Relaxed point defects in MgIn2O4 (Imma)

Each is one defect in a periodic cell, named by the atoms that it adds and removes. Nearby atoms may have rearranged, and its site needn't be the most stable one. Unless it was free, the lattice is the bulk crystal's, which may come from another functional.

O in place of one In atom (In23Mg12O49, charge +2, atomic moments summing to 0.8 μB), loosely relaxed in r2SCAN:
84
Lattice="9.3613 3.1785 4.4229 9.3613 -3.1785 -4.4229 0 6.3571 -8.8458" pbc="T T T"
O 9.361 3.317 -11.182
Mg 4.71 4.755 -11.057
Mg 14.012 4.755 -11.058
In 9.361 1.65 -9.935
O 7.618 4.746 -9.098
O 11.103 4.745 -9.1
O 4.765 4.758 -8.958
O 13.957 4.758 -8.958
In 6.191 3.133 -8.853
In 12.531 3.133 -8.854
O 7.694 1.589 -8.7
O 11.029 1.588 -8.701
In 3.104 4.736 -7.702
In 15.618 4.737 -7.701
O 9.36 4.896 -7.329
O 6.248 2.995 -6.704
O 12.473 2.995 -6.705
O 6.24 6.5 -6.686
O 12.481 6.499 -6.687
O 9.361 0.232 -6.615
Mg 7.657 1.469 -6.64
Mg 11.065 1.468 -6.64
O 3.11 3.006 -6.572
O 15.613 3.006 -6.572
O 9.36 3.744 -6.641
O 9.359 6.062 -6.588
O 3.097 6.502 -6.594
O 15.626 6.502 -6.593
In 6.298 4.742 -5.589
In 12.425 4.741 -5.589
O 7.912 1.652 -4.609
O 10.81 1.653 -4.609
O 7.91 7.876 -4.585
O 10.811 7.875 -4.584
In 9.361 0.016 -4.471
O 4.611 1.565 -4.546
O 14.111 1.566 -4.547
O 7.903 -1.592 -4.386
O 10.819 -1.592 -4.386
In 3.154 3.164 -4.436
In 15.569 3.164 -4.436
In 9.361 3.185 -4.255
O 4.633 4.745 -4.324
O 14.09 4.745 -4.324
In 9.361 6.332 -4.259
O 7.898 4.753 -4.244
O 10.824 4.754 -4.244
In 6.258 1.596 -3.285
In 12.464 1.597 -3.285
Mg 7.821 -1.595 -2.311
Mg 10.902 -1.595 -2.312
O 3.169 -0.169 -2.262
O 9.361 -0.15 -2.34
O 15.553 -0.169 -2.263
O 3.183 3.306 -2.282
O 15.539 3.306 -2.282
O 6.27 -0.162 -2.164
O 12.452 -0.162 -2.164
O 9.361 3.308 -2.152
Mg 4.72 4.747 -2.225
Mg 14.002 4.746 -2.225
O 9.361 6.201 -2.153
O 6.267 3.316 -2.137
O 12.455 3.317 -2.137
Mg 7.805 4.754 -2.131
Mg 10.917 4.754 -2.131
In 3.153 1.575 -1.163
In 15.57 1.576 -1.163
In 9.361 1.507 -1.084
O 7.688 4.761 -0.052
O 11.033 4.76 -0.052
In 6.213 0.007 0.005
In 12.509 0.007 0.004
In 6.232 3.166 0.003
In 12.491 3.165 0.003
O 4.761 1.58 0.131
O 13.962 1.579 0.132
O 7.703 1.559 0.159
O 11.019 1.559 0.158
In 9.361 4.757 1.167
Mg 11.04 1.65 2.219
Mg 7.682 1.65 2.219
O 9.361 2.934 2.24
In 9.361 3.152 4.38

O in place of one In atom (In23Mg12O49, charge -2, atomic moments summing to 0.9 μB), loosely relaxed in r2SCAN:
84
Lattice="9.3613 3.1785 4.4229 9.3613 -3.1785 -4.4229 0 6.3571 -8.8458" pbc="T T T"
O 9.368 3.313 -11.154
Mg 10.934 4.747 -11.033
Mg 7.799 4.756 -11.046
In 9.373 1.668 -9.917
O 11.15 4.736 -9.078
O 7.583 4.754 -9.089
O 4.718 4.76 -8.994
O 14.015 4.762 -8.99
In 6.26 3.197 -8.857
In 12.487 3.19 -8.864
In 6.276 6.32 -8.861
In 12.446 6.306 -8.861
O 7.695 1.56 -8.729
O 11.048 1.554 -8.728
In 3.12 4.736 -7.713
In 15.599 4.74 -7.691
O 8.923 5.363 -7.006
O 6.21 3.004 -6.693
O 12.542 2.997 -6.689
O 12.47 6.536 -6.699
O 6.24 6.571 -6.702
O 9.368 0.062 -6.575
Mg 7.826 1.607 -6.629
Mg 10.92 1.604 -6.63
O 3.106 2.996 -6.589
O 15.628 2.998 -6.573
O 3.15 6.477 -6.641
O 15.571 6.487 -6.626
Mg 4.676 7.93 -6.649
Mg 14.047 7.928 -6.648
O 9.375 2.804 -6.467
O 9.327 6.609 -6.507
In 6.379 4.788 -5.665
In 12.427 4.765 -5.629
O 4.584 1.584 -4.559
O 14.156 1.586 -4.554
O 10.821 7.92 -4.568
O 7.863 1.542 -4.5
O 10.876 1.541 -4.501
In 9.37 3.176 -4.472
O 7.894 7.946 -4.527
In 9.37 0.002 -4.433
In 3.159 3.193 -4.446
In 15.596 3.184 -4.433
O 4.649 4.777 -4.372
O 14.113 4.774 -4.351
O 7.893 -1.609 -4.323
O 10.841 -1.613 -4.325
O 10.834 4.804 -4.288
In 9.353 6.375 -4.298
O 7.9 4.797 -4.248
In 6.221 1.593 -3.278
In 12.517 1.586 -3.277
O 9.368 -0.179 -2.303
O 3.118 -0.144 -2.288
O 15.61 -0.129 -2.282
O 3.154 3.328 -2.288
O 9.372 3.309 -2.288
O 15.589 3.334 -2.279
Mg 4.707 4.774 -2.252
O 12.539 -0.156 -2.203
O 6.192 -0.15 -2.202
O 6.242 3.337 -2.16
O 12.496 3.339 -2.169
Mg 7.813 4.745 -2.192
Mg 10.925 4.75 -2.204
Mg 14.041 4.778 -2.242
O 9.372 6.224 -2.183
In 9.364 1.533 -1.161
In 3.134 1.596 -1.15
In 15.595 1.603 -1.14
O 7.715 4.752 -0.114
O 11.029 4.754 -0.12
In 6.242 3.17 -0.015
In 12.492 3.168 -0.022
O 4.798 1.574 0.088
O 7.725 1.609 0.113
O 11.01 1.605 0.102
O 13.927 1.566 0.093
In 9.374 4.719 1.13
Mg 7.738 1.644 2.229
Mg 10.98 1.616 2.191
O 9.367 2.973 2.261
In 9.367 3.175 4.411

O in place of one In atom (In23Mg12O49, charge -4, atomic moments summing to 0.9 μB), loosely relaxed in r2SCAN:
84
Lattice="9.3613 3.1785 4.4229 9.3613 -3.1785 -4.4229 0 6.3571 -8.8458" pbc="T T T"
Mg 10.877 4.658 -11.141
O 9.276 3.558 -10.59
In 9.392 1.57 -10.065
O 11.049 4.845 -8.977
O 13.993 4.789 -9.017
O 4.742 4.812 -8.949
O 7.65 4.836 -8.934
O 7.68 1.606 -8.761
In 6.222 3.227 -8.847
In 12.48 3.253 -8.815
O 11.022 1.628 -8.707
In 9.363 4.757 -7.769
In 2.967 4.83 -7.707
In 15.621 4.825 -7.712
O 0.878 5.218 -7.556
O 12.664 6.507 -6.943
Mg 4.646 1.648 -6.654
Mg 7.786 1.595 -6.673
O 6.231 3.075 -6.68
O 6.22 6.559 -6.744
O 9.334 0.15 -6.634
Mg 10.894 1.635 -6.645
Mg 13.998 1.666 -6.636
O 3.107 3.034 -6.55
O 9.32 3.017 -6.618
O 15.555 3.047 -6.583
O 12.432 3.162 -6.649
O 9.354 6.465 -6.611
O 15.591 6.553 -6.569
O 3.201 6.564 -6.541
In 6.264 4.869 -5.58
In 12.328 5.066 -5.515
O 11.396 7.115 -4.908
O 7.873 1.57 -4.581
O 10.771 1.575 -4.578
O 14.094 1.625 -4.557
O 7.741 7.753 -4.616
In 9.356 -0.138 -4.477
O 4.59 1.629 -4.543
In 15.553 3.237 -4.458
In 3.114 3.229 -4.438
In 9.299 3.178 -4.442
O 7.783 -1.488 -4.281
O 10.917 -1.505 -4.291
O 4.597 4.821 -4.299
O 7.88 4.78 -4.304
O 14.076 4.837 -4.324
In 9.421 6.566 -4.311
O 10.752 4.653 -4.23
In 6.253 1.594 -3.294
In 12.413 1.63 -3.328
Mg 7.788 -1.588 -2.278
O 3.142 -0.136 -2.304
O 9.345 -0.127 -2.297
O 15.586 -0.123 -2.309
O 9.292 3.28 -2.256
O 3.117 3.39 -2.285
O 15.556 3.391 -2.312
O 6.209 -0.126 -2.162
O 12.513 -0.122 -2.238
O 6.203 3.353 -2.177
O 12.46 3.354 -2.168
Mg 7.759 4.767 -2.229
Mg 10.866 4.751 -2.197
O 9.284 6.055 -2.164
In 3.071 1.611 -1.173
In 15.653 1.624 -1.196
In 9.336 1.557 -1.135
In 12.541 0.039 -0.14
O 7.651 4.797 -0.102
O 11.016 4.79 -0.103
In 6.192 0.026 -0.014
O 11.045 1.595 0.031
O 13.976 1.674 0.03
In 6.217 3.205 -0.016
In 12.479 3.209 -0.016
O 4.756 1.633 0.065
O 7.664 1.602 0.081
In 9.336 4.701 1.163
O 9.404 2.91 2.049
Mg 4.693 1.602 2.179
Mg 10.915 1.57 2.156
Mg 14.043 1.607 2.174
Mg 7.851 1.635 2.256

Mg in place of one O atom (In24Mg13O47, charge +2), loosely relaxed in r2SCAN:
84
Lattice="9.3613 3.1785 4.4229 9.3613 -3.1785 -4.4229 0 6.3571 -8.8458" pbc="T T T"
O 9.4 3.386 -11.16
Mg 7.796 4.751 -11.05
Mg 10.872 4.792 -10.921
In 9.32 1.617 -10.013
O 13.957 4.769 -9.009
In 12.502 3.189 -8.891
O 7.727 4.743 -8.943
O 4.666 4.79 -8.855
O 11.017 4.763 -8.928
O 11.034 1.616 -8.841
In 6.221 3.17 -8.819
In 6.321 6.358 -8.829
O 7.71 1.588 -8.727
In 9.367 4.793 -7.653
In 15.594 4.762 -7.708
In 3.061 4.456 -7.37
O 3.081 6.473 -6.788
Mg 10.906 1.717 -6.693
Mg 14.047 1.662 -6.663
O 6.205 3.022 -6.69
O 12.482 3.097 -6.742
O 6.25 6.528 -6.701
O 12.504 6.552 -6.69
Mg 14.105 7.883 -6.68
O 9.414 0.15 -6.562
Mg 7.782 1.615 -6.635
O 9.338 3.035 -6.569
O 15.605 3.035 -6.587
O 3.122 2.749 -6.451
O 9.382 6.542 -6.54
O 15.619 6.492 -6.546
In 6.274 4.771 -5.581
In 12.496 4.794 -5.576
O 4.588 1.547 -4.483
O 7.836 1.637 -4.521
O 10.817 1.576 -4.547
O 14.095 1.602 -4.54
O 7.92 7.967 -4.514
O 10.999 8.073 -4.476
In 9.349 -3.164 -4.432
In 9.243 0.079 -4.409
In 3.119 3.134 -4.36
In 9.355 3.207 -4.42
In 15.589 3.174 -4.429
O 4.565 4.774 -4.402
In 9.393 6.378 -4.405
O 7.893 -1.583 -4.32
O 7.906 4.803 -4.309
O 10.853 4.789 -4.29
O 14.12 4.768 -4.278
In 12.465 1.578 -3.25
In 6.197 1.582 -3.199
O 9.376 -0.166 -2.293
O 15.574 -0.162 -2.31
O 9.345 3.33 -2.274
O 15.641 3.322 -2.271
O 3.116 3.546 -2.32
O 9.416 6.224 -2.274
O 12.434 -0.216 -2.176
O 6.212 3.367 -2.171
Mg 10.898 4.665 -2.152
Mg 14.072 4.66 -2.153
Mg 7.79 4.771 -2.217
O 6.252 -0.202 -2.119
O 3.084 -0.053 -2.142
O 12.476 3.252 -2.075
In 15.581 1.574 -1.18
In 9.374 1.603 -1.148
In 2.496 2.104 -1.114
Mg 3.413 -0.063 -0.215
O 7.67 4.75 -0.132
In 12.49 0.005 -0.002
O 4.641 1.508 0.036
In 6.152 3.155 -0.046
O 10.985 4.738 -0.038
O 7.71 1.619 0.102
O 11.008 1.575 0.134
O 13.964 1.581 0.126
In 12.474 3.175 0.092
In 9.283 4.756 1.141
Mg 4.686 1.602 2.18
Mg 7.794 1.609 2.218
Mg 10.919 1.589 2.2
O 9.357 3.023 2.302

Mg in place of one O atom (In24Mg13O47, charge +4), loosely relaxed in r2SCAN:
84
Lattice="9.3613 3.1785 4.4229 9.3613 -3.1785 -4.4229 0 6.3571 -8.8458" pbc="T T T"
O 7.906 4.629 -9.044
O 10.822 4.636 -9.044
O 4.768 4.818 -8.972
O 13.954 4.817 -8.971
Mg 9.355 2.969 -8.861
In 6.198 3.212 -8.895
In 12.522 3.212 -8.895
O 7.843 1.645 -8.846
O 10.876 1.648 -8.846
In 3.135 4.798 -7.648
In 15.587 4.797 -7.648
In 9.363 5.112 -7.555
O 9.361 0.159 -6.776
O 6.233 3.021 -6.771
O 12.489 3.021 -6.771
O 9.361 3.097 -6.797
Mg 7.723 1.595 -6.653
Mg 10.998 1.596 -6.655
O 6.264 6.524 -6.729
O 12.46 6.525 -6.729
O 3.099 3.018 -6.596
O 15.623 3.016 -6.596
O 3.069 6.599 -6.598
O 15.652 6.597 -6.598
Mg 7.748 7.967 -6.597
Mg 10.975 7.967 -6.597
O 9.362 6.714 -6.46
In 6.229 4.761 -5.64
In 12.494 4.761 -5.641
O 4.58 1.585 -4.584
O 7.892 1.58 -4.619
O 10.828 1.58 -4.62
O 14.143 1.584 -4.585
In 9.361 0.023 -4.498
In 3.177 3.194 -4.47
In 9.361 3.183 -4.538
In 15.546 3.193 -4.47
O 4.587 4.79 -4.369
O 7.906 4.757 -4.439
O 10.817 4.757 -4.44
O 14.136 4.789 -4.368
In 9.361 6.398 -4.373
O 7.905 8.017 -4.439
O 10.818 8.016 -4.439
O 7.92 -1.599 -4.329
O 10.803 -1.598 -4.33
In 6.232 1.645 -3.335
In 12.49 1.646 -3.337
O 9.362 3.247 -2.379
Mg 7.775 4.679 -2.36
Mg 10.947 4.68 -2.36
O 9.361 5.977 -2.367
Mg 7.635 -1.363 -2.301
Mg 11.088 -1.362 -2.302
O 9.361 -0.24 -2.332
O 3.06 -0.112 -2.319
O 15.663 -0.112 -2.318
O 3.117 3.344 -2.338
O 15.604 3.343 -2.337
Mg 4.694 4.779 -2.256
Mg 14.028 4.778 -2.255
Mg 4.647 -1.533 -2.232
Mg 14.075 -1.533 -2.232
O 6.18 -0.059 -2.151
O 12.543 -0.058 -2.153
O 6.248 3.354 -2.178
O 12.475 3.355 -2.179
In 3.159 1.615 -1.184
In 9.361 1.558 -1.221
In 15.562 1.614 -1.184
In 9.362 6.615 -0.498
O 7.847 4.893 -0.129
O 10.875 4.894 -0.13
In 6.22 0.041 -0.013
In 12.502 0.04 -0.014
In 6.268 3.196 -0.041
In 12.455 3.197 -0.042
O 4.765 1.637 0.112
O 7.736 1.578 0.094
O 10.988 1.58 0.093
O 13.958 1.637 0.113
In 9.361 4.542 1.328
O 9.362 2.878 2.32
In 9.362 3.188 4.361

Mg in place of one O atom (In24Mg13O47, charge +3, atomic moments summing to 0.7 μB), loosely relaxed in r2SCAN:
84
Lattice="9.3613 3.1785 4.4229 9.3613 -3.1785 -4.4229 0 6.3571 -8.8458" pbc="T T T"
O 9.389 3.381 -11.162
Mg 7.79 4.753 -11.038
Mg 10.849 4.787 -10.88
In 9.313 1.604 -10.01
O 13.939 4.789 -9.01
O 11.04 1.624 -8.86
In 12.497 3.204 -8.887
O 7.722 4.743 -8.939
O 4.652 4.79 -8.854
O 11.005 4.77 -8.905
In 6.225 3.164 -8.81
In 6.306 6.35 -8.838
In 18.614 6.304 -8.827
O 7.725 1.583 -8.706
In 15.56 4.751 -7.696
In 9.355 4.777 -7.636
In 3.027 4.456 -7.348
O 3.054 6.487 -6.812
Mg 10.927 1.725 -6.692
Mg 14.082 1.7 -6.681
O 6.213 3.022 -6.684
O 12.499 3.123 -6.744
O 6.21 6.541 -6.728
O 12.492 6.592 -6.674
Mg 14.124 7.86 -6.673
Mg 7.784 1.621 -6.627
O 9.35 3.01 -6.565
O 15.631 3.033 -6.577
O 9.507 0.081 -6.517
O 3.132 2.732 -6.475
O 9.363 6.539 -6.539
O 15.625 6.485 -6.542
In 6.283 4.783 -5.597
In 12.503 4.813 -5.573
O 10.835 1.534 -4.546
O 4.588 1.552 -4.473
O 7.847 1.63 -4.527
O 14.104 1.598 -4.546
O 7.869 7.912 -4.524
O 10.978 8.1 -4.468
In 9.24 0.079 -4.402
In 3.134 3.156 -4.404
In 9.37 3.194 -4.419
In 15.602 3.172 -4.422
O 4.571 4.802 -4.429
In 9.382 6.35 -4.41
O 7.897 -1.586 -4.314
O 7.907 4.778 -4.315
O 10.856 4.78 -4.297
O 14.132 4.762 -4.282
In 6.214 1.588 -3.208
In 12.48 1.577 -3.249
O 3.154 3.627 -2.378
O 9.372 -0.177 -2.298
O 15.555 -0.16 -2.315
O 9.356 3.319 -2.274
O 15.662 3.32 -2.263
O 9.432 6.222 -2.283
Mg 14.023 -1.562 -2.238
O 12.406 -0.218 -2.173
O 6.214 3.364 -2.167
Mg 10.905 4.656 -2.16
Mg 14.087 4.657 -2.156
Mg 7.802 4.765 -2.219
O 6.233 -0.198 -2.116
O 3.029 0.046 -2.104
O 12.49 3.25 -2.079
In 15.571 1.575 -1.176
In 2.75 2.095 -1.248
In 9.368 1.595 -1.145
Mg 3.371 -0.1 -0.171
O 7.691 4.751 -0.129
In 12.47 0.015 0.011
O 4.564 1.536 -0.001
In 6.172 3.172 -0.044
O 11.001 4.751 -0.035
O 7.693 1.613 0.098
O 13.953 1.593 0.142
In 12.474 3.183 0.076
O 10.998 1.599 0.151
In 9.3 4.729 1.144
Mg 7.766 1.591 2.213
Mg 10.887 1.593 2.21
O 9.344 3.021 2.34

Mg in place of one In atom (In23Mg13O48, charge -1), relaxed in r2SCAN:
84
Lattice="9.3613 3.1785 4.4229 9.3613 -3.1785 -4.4229 0 6.3571 -8.8458" pbc="T T T"
O 9.361 3.319 -11.18
Mg 7.821 4.715 -11.1
Mg 10.897 4.72 -11.098
In 9.36 1.625 -10.041
O 7.717 4.764 -8.964
O 11.005 4.764 -8.965
O 4.765 4.773 -8.95
O 13.957 4.773 -8.949
In 6.238 3.182 -8.847
In 12.485 3.181 -8.848
O 7.716 1.594 -8.742
O 11.006 1.594 -8.743
In 3.076 4.782 -7.713
In 9.361 4.781 -7.687
In 15.647 4.783 -7.714
O 6.246 3.021 -6.693
O 12.476 3.021 -6.694
O 6.252 6.527 -6.695
O 12.472 6.526 -6.695
O 9.361 0.165 -6.59
Mg 7.807 1.584 -6.639
Mg 10.915 1.584 -6.64
O 3.12 3.028 -6.581
O 9.361 3.025 -6.577
O 15.602 3.029 -6.58
O 3.141 6.514 -6.568
O 9.362 6.523 -6.576
O 15.585 6.515 -6.568
In 6.244 4.778 -5.584
In 12.478 4.777 -5.584
O 4.595 1.594 -4.543
O 7.896 1.576 -4.536
O 10.826 1.575 -4.536
O 14.126 1.594 -4.543
O 7.924 8.011 -4.527
O 10.799 8.011 -4.527
In 9.36 -0.063 -4.44
In 3.111 3.18 -4.427
In 9.361 3.18 -4.427
In 15.611 3.179 -4.426
In 9.361 6.422 -4.413
O 7.924 -1.653 -4.327
O 10.797 -1.653 -4.326
O 4.596 4.765 -4.31
O 7.896 4.783 -4.317
O 10.826 4.783 -4.317
O 14.127 4.765 -4.311
In 6.244 1.582 -3.269
In 12.479 1.582 -3.269
O 3.141 -0.155 -2.286
O 9.362 -0.164 -2.277
O 15.582 -0.155 -2.286
O 3.12 3.331 -2.273
O 9.361 3.333 -2.276
O 15.602 3.331 -2.272
O 9.361 6.193 -2.262
Mg 4.68 -1.587 -2.215
O 6.252 -0.167 -2.159
O 12.471 -0.167 -2.159
O 6.246 3.339 -2.159
O 12.476 3.338 -2.16
Mg 4.68 4.769 -2.215
Mg 7.807 4.775 -2.214
Mg 10.915 4.775 -2.214
Mg 14.042 4.769 -2.215
In 9.361 1.578 -1.165
In 3.075 1.577 -1.14
In 15.647 1.577 -1.14
O 7.716 4.765 -0.111
O 11.006 4.765 -0.111
In 6.251 0.001 -0.004
In 12.473 0.001 -0.004
In 6.238 3.178 -0.005
In 12.484 3.178 -0.006
O 4.765 1.586 0.096
O 7.717 1.596 0.112
O 11.006 1.595 0.112
O 13.958 1.587 0.097
In 9.361 4.733 1.188
Mg 4.68 1.59 2.207
Mg 7.823 1.641 2.246
Mg 10.898 1.642 2.246
O 9.361 3.04 2.327
Mg 9.361 3.179 4.42

In in place of one O atom (In25Mg12O47, charge +3), loosely relaxed in r2SCAN:
84
Lattice="9.3613 3.1785 4.4229 9.3613 -3.1785 -4.4229 0 6.3571 -8.8458" pbc="T T T"
In 9.36 3.133 -13.106
In 9.366 2.98 -10.057
O 7.828 4.716 -9.064
O 10.891 4.713 -9.064
O 4.765 4.831 -8.971
O 13.958 4.831 -8.97
O 7.828 1.676 -8.868
O 10.895 1.676 -8.869
In 6.199 3.235 -8.89
In 12.525 3.236 -8.89
In 3.134 4.796 -7.653
In 15.59 4.797 -7.652
In 9.36 4.838 -7.582
O 9.361 0.11 -6.832
O 6.24 3.057 -6.76
O 12.483 3.056 -6.759
Mg 4.676 1.621 -6.663
Mg 14.047 1.62 -6.662
Mg 7.756 1.657 -6.666
Mg 10.966 1.655 -6.665
O 6.241 6.532 -6.72
O 12.481 6.531 -6.721
O 3.112 3.027 -6.571
O 9.361 3 -6.63
O 15.611 3.028 -6.569
O 3.083 6.603 -6.606
O 15.638 6.604 -6.607
Mg 7.78 7.914 -6.574
Mg 10.942 7.914 -6.574
O 9.361 6.535 -6.517
In 6.246 4.79 -5.612
In 12.477 4.789 -5.612
O 4.581 1.604 -4.568
O 7.886 1.561 -4.606
O 10.835 1.56 -4.606
O 14.141 1.603 -4.567
In 9.36 0 -4.547
In 3.18 3.213 -4.456
In 9.361 3.16 -4.462
In 15.54 3.211 -4.454
O 7.881 7.936 -4.463
O 10.842 7.936 -4.463
O 7.906 -1.583 -4.374
O 10.814 -1.583 -4.375
O 7.892 4.739 -4.368
O 10.831 4.739 -4.368
O 4.592 4.813 -4.351
O 14.131 4.813 -4.351
In 9.361 6.355 -4.374
In 6.239 1.666 -3.326
In 12.483 1.666 -3.327
Mg 7.616 -1.335 -2.37
Mg 11.107 -1.333 -2.373
O 9.361 -0.201 -2.364
O 3.049 -0.118 -2.313
O 15.672 -0.118 -2.312
O 9.362 3.266 -2.32
O 3.108 3.379 -2.333
O 15.614 3.379 -2.332
Mg 7.783 4.712 -2.305
Mg 10.94 4.713 -2.305
O 9.361 6.042 -2.287
Mg 4.633 -1.526 -2.225
Mg 14.089 -1.525 -2.225
O 6.161 -0.041 -2.154
O 12.562 -0.042 -2.154
O 6.243 3.372 -2.161
O 12.48 3.371 -2.162
In 9.361 1.539 -1.198
In 3.157 1.624 -1.199
In 15.565 1.623 -1.2
In 9.36 6.586 -0.339
O 7.843 4.877 -0.078
O 10.88 4.877 -0.08
In 6.236 0.048 -0.005
In 12.486 0.047 -0.007
In 6.261 3.202 -0.025
In 12.462 3.202 -0.027
O 4.764 1.642 0.107
O 7.738 1.609 0.113
O 10.985 1.607 0.113
O 13.958 1.642 0.107
In 9.364 4.424 1.372
O 9.361 2.828 2.466

In in place of one O atom (In25Mg12O47, charge +5), loosely relaxed in r2SCAN:
84
Lattice="9.3613 3.1785 4.4229 9.3613 -3.1785 -4.4229 0 6.3571 -8.8458" pbc="T T T"
In 9.362 3.029 -9.067
O 7.908 4.652 -9.021
O 10.815 4.652 -9.018
O 4.751 4.84 -8.961
O 13.97 4.839 -8.961
O 7.821 1.62 -8.901
O 10.902 1.619 -8.896
In 6.133 3.22 -8.89
In 12.59 3.219 -8.889
In 3.124 4.807 -7.625
In 15.598 4.808 -7.624
In 9.359 5.134 -7.451
O 9.36 0.164 -6.814
O 6.243 3.015 -6.785
O 12.48 3.015 -6.785
O 9.36 3.088 -6.828
Mg 7.714 1.582 -6.656
Mg 11.008 1.581 -6.657
O 6.26 6.526 -6.72
O 12.463 6.526 -6.72
O 3.106 3.008 -6.601
O 15.616 3.008 -6.6
O 3.042 6.609 -6.573
O 15.673 6.61 -6.574
Mg 7.739 7.98 -6.581
Mg 10.984 7.98 -6.581
O 9.361 6.756 -6.421
In 6.24 4.754 -5.644
In 12.483 4.754 -5.644
O 4.598 1.565 -4.596
O 7.896 1.577 -4.632
O 10.826 1.576 -4.632
O 14.125 1.565 -4.596
In 9.36 0.02 -4.508
In 3.205 3.162 -4.479
In 9.361 3.169 -4.508
In 15.518 3.162 -4.479
O 4.599 4.772 -4.376
O 7.919 4.752 -4.449
O 10.804 4.752 -4.449
O 14.124 4.772 -4.376
O 7.905 8.028 -4.414
O 10.818 8.028 -4.416
O 7.917 -1.587 -4.345
O 10.805 -1.587 -4.346
In 9.362 6.415 -4.343
In 6.239 1.642 -3.339
In 12.483 1.642 -3.34
O 9.362 3.233 -2.366
O 3.119 3.344 -2.359
O 15.603 3.345 -2.359
Mg 7.769 4.667 -2.359
Mg 10.954 4.667 -2.359
O 9.362 5.959 -2.353
Mg 7.611 -1.334 -2.337
Mg 11.111 -1.334 -2.339
O 9.361 -0.256 -2.334
O 3.062 -0.105 -2.32
O 15.661 -0.105 -2.319
Mg 4.695 4.763 -2.261
Mg 14.028 4.763 -2.262
Mg 4.638 -1.51 -2.224
Mg 14.084 -1.509 -2.223
O 6.246 3.346 -2.18
O 12.477 3.346 -2.181
O 6.169 -0.047 -2.136
O 12.553 -0.048 -2.136
In 9.361 1.539 -1.203
In 3.161 1.623 -1.193
In 15.561 1.624 -1.193
In 9.361 6.534 -0.456
O 7.838 4.878 -0.123
O 10.884 4.878 -0.123
In 6.195 0.066 -0.002
In 12.526 0.065 -0.003
In 6.269 3.191 -0.043
In 12.454 3.191 -0.044
O 4.747 1.65 0.126
O 7.731 1.572 0.104
O 10.991 1.573 0.103
O 13.976 1.65 0.125
In 9.361 4.53 1.332
O 9.361 2.875 2.339
In 9.361 3.197 4.381

In in place of one O atom (In25Mg12O47, charge +4, atomic moments summing to 0.7 μB), loosely relaxed in r2SCAN:
84
Lattice="9.3613 3.1785 4.4229 9.3613 -3.1785 -4.4229 0 6.3571 -8.8458" pbc="T T T"
In 9.361 3.156 -13.225
In 9.361 3.057 -9.759
O 7.879 4.673 -9.058
O 10.843 4.672 -9.057
O 4.761 4.833 -8.971
O 13.96 4.833 -8.97
O 7.843 1.686 -8.882
O 10.88 1.686 -8.882
In 6.177 3.233 -8.883
In 12.545 3.232 -8.882
In 3.132 4.799 -7.643
In 15.59 4.799 -7.642
In 9.361 4.888 -7.5
O 9.361 0.114 -6.838
O 12.479 3.05 -6.763
O 6.243 3.05 -6.764
Mg 7.752 1.647 -6.659
Mg 10.97 1.647 -6.659
O 9.361 3.001 -6.654
O 6.24 6.524 -6.723
O 12.482 6.524 -6.724
O 3.112 3.024 -6.578
O 15.611 3.024 -6.577
O 3.047 6.603 -6.593
O 15.673 6.603 -6.593
Mg 7.767 7.919 -6.586
Mg 10.955 7.919 -6.586
O 9.361 6.585 -6.487
In 6.242 4.779 -5.611
In 12.481 4.779 -5.611
O 4.585 1.594 -4.574
O 7.888 1.558 -4.605
O 10.833 1.558 -4.604
O 14.138 1.594 -4.574
In 9.36 0.006 -4.545
In 3.189 3.2 -4.463
In 9.361 3.16 -4.463
In 15.533 3.199 -4.463
O 7.915 -1.595 -4.372
O 10.807 -1.594 -4.372
O 7.898 4.745 -4.384
O 10.824 4.745 -4.384
O 4.589 4.804 -4.354
O 14.134 4.804 -4.354
In 9.361 6.368 -4.357
O 7.895 7.97 -4.445
O 10.828 7.97 -4.445
In 6.236 1.665 -3.329
In 12.486 1.665 -3.329
Mg 7.604 -1.322 -2.376
Mg 11.118 -1.322 -2.376
O 9.361 -0.233 -2.358
O 3.046 -0.118 -2.316
O 15.676 -0.118 -2.315
O 9.361 3.258 -2.322
O 3.1 3.375 -2.345
O 15.622 3.376 -2.345
Mg 7.777 4.703 -2.316
Mg 10.946 4.704 -2.316
O 9.361 6.035 -2.296
Mg 4.634 -1.518 -2.225
Mg 14.089 -1.518 -2.225
O 6.24 3.367 -2.164
O 12.483 3.367 -2.165
Mg 4.684 4.79 -2.242
Mg 14.038 4.79 -2.243
O 6.157 -0.04 -2.146
O 12.566 -0.04 -2.146
In 9.361 1.531 -1.2
In 3.159 1.625 -1.209
In 15.563 1.625 -1.21
In 9.361 6.574 -0.363
O 7.837 4.879 -0.093
O 10.885 4.879 -0.094
In 6.214 0.057 -0.007
In 12.509 0.057 -0.008
In 6.261 3.198 -0.032
In 12.462 3.198 -0.032
O 4.75 1.645 0.113
O 7.731 1.589 0.104
O 10.992 1.589 0.103
O 13.973 1.646 0.113
In 9.362 4.439 1.346
O 9.361 2.82 2.399
